Relaxed structures: P-3m1 MgCl2(0001) on C2/c SrSiO3(10-1)

8 cells of MgCl2(0001) on 1 of SrSiO3(10-1), with [11-20] along [010]; the film is strained by +4.5% and −1.5% in the plane and −0.8% along its normal. The learned potential PET-MAD placed the film on the substrate, for up to three pairs of terminations. DFT then relaxed up to 6 Å on each side of the interface, with the rest of the substrate held and the rest of the film rigid, and the same atoms of each slab alone.

The interface (64 Cl, 32 Mg, 72 O, 24 Si and 24 Sr atoms), relaxed in r2SCAN+rVV10:
216
Lattice="7.1194 0 0 0 13.0894 0 0 0 56" pbc="T T F"
O 2.652 4.014 7.433
O 0.899 10.55 7.432
Sr 1.597 2.084 8.422
Sr 1.968 8.631 8.422
Si 3.199 4.836 8.648
Si 0.361 11.38 8.647
O 4.858 4.779 8.871
O 5.822 11.328 8.876
O 2.848 6.376 8.982
O 0.72 12.918 8.976
O 6.605 2.725 9.115
O 4.081 9.27 9.108
Si 5.866 3.917 9.856
Si 4.815 10.461 9.855
Sr 5.453 0.608 9.995
O 2.6 3.989 10.007
Sr 5.224 7.15 9.993
O 0.963 10.532 10.004
O 2.925 1.468 10.605
O 0.639 8.012 10.602
O 6.627 5.027 10.724
O 4.05 11.567 10.725
O 4.903 3.101 10.964
O 5.778 9.644 10.962
Si 3.258 2.953 11.118
Si 0.304 9.496 11.117
Sr 1.66 5.887 11.425
Sr 1.899 12.432 11.424
O 6.477 0.153 12.083
O 4.201 6.697 12.084
O 2.894 3.55 12.547
O 0.666 10.095 12.545
Sr 5.401 4.478 13.134
Sr 5.278 11.023 13.134
Si 6.816 0.875 13.459
Si 3.863 7.42 13.459
O 1.352 0.754 13.644
O 2.208 7.298 13.644
O 6.443 2.378 13.838
O 0.46 5.364 13.799
O 4.236 8.922 13.838
O 3.1 11.909 13.799
Sr 1.78 3.199 14.678
Si 1.192 6.471 14.678
O 4.501 6.471 14.678
Sr 1.78 9.743 14.678
Si 2.368 13.016 14.678
O 6.178 13.016 14.678
O 4.236 4.02 15.518
O 6.443 10.565 15.518
O 3.1 1.034 15.557
O 0.46 7.578 15.557
O 2.208 5.644 15.712
O 1.352 12.189 15.712
Si 3.863 5.522 15.897
Si 6.816 12.067 15.897
Sr 5.278 1.92 16.222
Sr 5.401 8.464 16.222
O 0.657 2.791 16.837
O 2.903 9.335 16.837
O 4.216 6.254 17.27
O 6.463 12.799 17.27
Sr 1.841 0.581 17.885
Sr 1.718 7.125 17.885
Si 0.303 3.523 18.21
Si 3.256 10.068 18.21
O 5.767 3.401 18.395
O 4.912 9.946 18.395
O 4.02 1.466 18.55
O 0.676 5.025 18.589
O 6.659 8.011 18.55
O 2.884 11.57 18.589
O 0.942 2.574 19.429
Si 4.751 2.574 19.429
Sr 5.34 5.846 19.429
O 2.618 9.118 19.429
Si 5.928 9.118 19.429
Sr 5.34 12.391 19.429
O 0.676 0.122 20.269
O 4.02 3.681 20.308
O 2.884 6.667 20.269
O 6.659 10.226 20.308
O 5.767 1.747 20.463
O 4.912 8.291 20.463
Si 0.303 1.625 20.648
Si 3.256 8.169 20.648
Sr 1.831 4.576 20.991
Sr 1.728 11.12 20.991
O 6.423 5.502 21.576
O 4.256 12.046 21.576
O 0.657 2.351 22.021
O 2.903 8.896 22.021
Sr 5.205 3.162 22.659
Sr 5.473 9.707 22.659
Si 6.795 6.117 22.998
Si 3.884 12.661 22.998
O 1.32 5.944 23.148
O 2.24 12.488 23.148
O 3.04 4.008 23.405
O 0.52 10.553 23.406
O 4.197 1.059 23.51
O 6.481 7.604 23.511
Sr 1.687 1.884 24.131
O 6.124 5.101 24.128
Sr 1.872 8.429 24.131
O 4.555 11.646 24.128
Si 2.298 5.146 24.258
Si 1.261 11.69 24.259
O 6.451 2.63 24.945
O 4.226 9.175 24.944
O 3.067 6.338 24.962
O 0.492 12.884 24.962
O 1.257 4.342 25.267
O 2.303 10.889 25.269
Si 6.736 4.148 25.366
Si 3.943 10.692 25.366
Sr 5.554 0.492 25.776
Sr 5.124 7.037 25.776
O 6.044 4.78 26.638
O 4.638 11.322 26.638
Cl 5.088 2.403 28.272
Cl 5.599 8.946 28.271
Cl 1.554 2.817 28.44
Cl 0.509 6.4 28.407
Cl 2.011 9.36 28.437
Cl 3.059 12.946 28.406
Mg 5.849 4.711 28.546
Cl 3.795 6.028 28.486
Mg 4.838 11.255 28.546
Cl 6.891 12.572 28.483
Mg 1.853 5.001 29.932
Mg 1.713 11.544 29.927
Mg 6.9 1.679 29.96
Mg 3.785 8.225 29.96
Mg 3.355 1.746 30.056
Mg 0.212 8.29 30.055
Cl 6.799 4.067 30.765
Cl 3.888 10.613 30.764
Cl 3.377 3.814 31.233
Cl 0.189 10.36 31.23
Cl 1.548 0.608 31.268
Cl 5.156 0.756 31.262
Cl 2.019 7.155 31.27
Cl 5.529 7.304 31.263
Cl 1.784 2.734 34.292
Cl 5.344 2.734 34.292
Cl 0.004 6.006 34.292
Cl 3.564 6.006 34.292
Cl 1.784 9.279 34.292
Cl 5.344 9.279 34.292
Cl 0.004 12.551 34.292
Cl 3.564 12.551 34.292
Mg 0.004 1.644 35.64
Mg 3.564 1.644 35.64
Mg 1.784 4.916 35.64
Mg 5.344 4.916 35.64
Mg 0.004 8.188 35.64
Mg 3.564 8.188 35.64
Mg 1.784 11.461 35.64
Mg 5.344 11.461 35.64
Cl 1.784 0.552 36.986
Cl 5.344 0.552 36.986
Cl 0.004 3.825 36.986
Cl 3.564 3.825 36.986
Cl 1.784 7.097 36.986
Cl 5.344 7.097 36.986
Cl 0.004 10.369 36.986
Cl 3.564 10.369 36.986
Cl 1.784 2.734 40.089
Cl 5.344 2.734 40.089
Cl 0.004 6.006 40.089
Cl 3.564 6.006 40.089
Cl 1.784 9.279 40.089
Cl 5.344 9.279 40.089
Cl 0.004 12.551 40.089
Cl 3.564 12.551 40.089
Mg 0.004 1.644 41.438
Mg 3.564 1.644 41.438
Mg 1.784 4.916 41.438
Mg 5.344 4.916 41.438
Mg 0.004 8.188 41.438
Mg 3.564 8.188 41.438
Mg 1.784 11.461 41.438
Mg 5.344 11.461 41.438
Cl 1.784 0.552 42.784
Cl 5.344 0.552 42.784
Cl 0.004 3.825 42.784
Cl 3.564 3.825 42.784
Cl 1.784 7.097 42.784
Cl 5.344 7.097 42.784
Cl 0.004 10.369 42.784
Cl 3.564 10.369 42.784
Cl 1.776 2.676 45.869
Cl 5.336 2.676 45.869
Cl 3.556 5.949 45.869
Cl 7.116 5.949 45.869
Cl 1.776 9.221 45.869
Cl 5.336 9.221 45.869
Cl 3.556 12.493 45.869
Cl 7.116 12.493 45.869
Mg 3.555 1.584 47.215
Mg 7.115 1.584 47.215
Mg 1.776 4.856 47.215
Mg 5.335 4.856 47.215
Mg 3.555 8.128 47.215
Mg 7.115 8.128 47.215
Mg 1.776 11.401 47.215
Mg 5.335 11.401 47.215
Cl 1.778 0.494 48.574
Cl 5.338 0.494 48.574
Cl 3.558 3.766 48.574
Cl 7.117 3.766 48.574
Cl 1.778 7.039 48.574
Cl 5.338 7.039 48.574
Cl 3.558 10.311 48.574
Cl 7.117 10.311 48.574

The strained slab of P-3m1 MgCl2(0001) alone (64 Cl and 32 Mg atoms), relaxed in r2SCAN+rVV10:
96
Lattice="7.1194 0 0 0 13.0894 0 0 0 33.6" pbc="T T F"
Cl 1.78 2.821 6.774
Cl 5.338 2.822 6.774
Cl 3.557 6.096 6.773
Cl 7.117 6.094 6.774
Cl 1.78 9.365 6.772
Cl 5.338 9.368 6.771
Cl 0 12.64 6.774
Cl 3.558 12.64 6.773
Mg 3.557 1.732 8.132
Mg 7.118 1.733 8.131
Mg 1.776 5.004 8.131
Mg 5.335 5.006 8.131
Mg 3.559 8.279 8.13
Mg 7.117 8.278 8.129
Mg 1.778 11.55 8.129
Mg 5.337 11.551 8.13
Cl 1.78 0.636 9.478
Cl 5.34 0.636 9.476
Cl 3.559 3.908 9.476
Cl 7.115 3.91 9.476
Cl 1.779 7.183 9.473
Cl 5.34 7.18 9.475
Cl -0.001 10.455 9.475
Cl 3.561 10.455 9.476
Cl 1.785 2.739 12.548
Cl 5.345 2.739 12.548
Cl 0.005 6.012 12.548
Cl 3.565 6.012 12.548
Cl 1.785 9.284 12.548
Cl 5.345 9.284 12.548
Cl 0.005 12.556 12.548
Cl 3.565 12.556 12.548
Mg 0.006 1.649 13.896
Mg 3.565 1.649 13.896
Mg 1.786 4.921 13.896
Mg 5.345 4.921 13.896
Mg 0.006 8.194 13.896
Mg 3.565 8.194 13.896
Mg 1.786 11.466 13.896
Mg 5.345 11.466 13.896
Cl 1.785 0.557 15.242
Cl 5.345 0.557 15.242
Cl 0.005 3.83 15.242
Cl 3.565 3.83 15.242
Cl 1.785 7.102 15.242
Cl 5.345 7.102 15.242
Cl 0.005 10.375 15.242
Cl 3.565 10.375 15.242
Cl 1.785 2.739 18.345
Cl 5.345 2.739 18.345
Cl 0.005 6.012 18.345
Cl 3.565 6.012 18.345
Cl 1.785 9.284 18.345
Cl 5.345 9.284 18.345
Cl 0.005 12.556 18.345
Cl 3.565 12.556 18.345
Mg 0.006 1.649 19.694
Mg 3.565 1.649 19.694
Mg 1.786 4.921 19.694
Mg 5.345 4.921 19.694
Mg 0.006 8.194 19.694
Mg 3.565 8.194 19.694
Mg 1.786 11.466 19.694
Mg 5.345 11.466 19.694
Cl 1.785 0.557 21.04
Cl 5.345 0.557 21.04
Cl 0.005 3.83 21.04
Cl 3.565 3.83 21.04
Cl 1.785 7.102 21.04
Cl 5.345 7.102 21.04
Cl 0.005 10.375 21.04
Cl 3.565 10.375 21.04
Cl 1.777 2.682 24.125
Cl 5.337 2.682 24.125
Cl 3.557 5.954 24.125
Cl 7.117 5.954 24.125
Cl 1.777 9.226 24.125
Cl 5.337 9.226 24.125
Cl 3.557 12.499 24.125
Cl 7.117 12.499 24.125
Mg 3.557 1.589 25.471
Mg 7.116 1.589 25.471
Mg 1.777 4.861 25.471
Mg 5.337 4.861 25.471
Mg 3.557 8.133 25.471
Mg 7.116 8.133 25.471
Mg 1.777 11.406 25.471
Mg 5.337 11.406 25.471
Cl 1.779 0.499 26.829
Cl 5.339 0.499 26.829
Cl 3.559 3.772 26.829
Cl 7.118 3.772 26.829
Cl 1.779 7.044 26.829
Cl 5.339 7.044 26.829
Cl 3.559 10.316 26.829
Cl 7.118 10.316 26.829
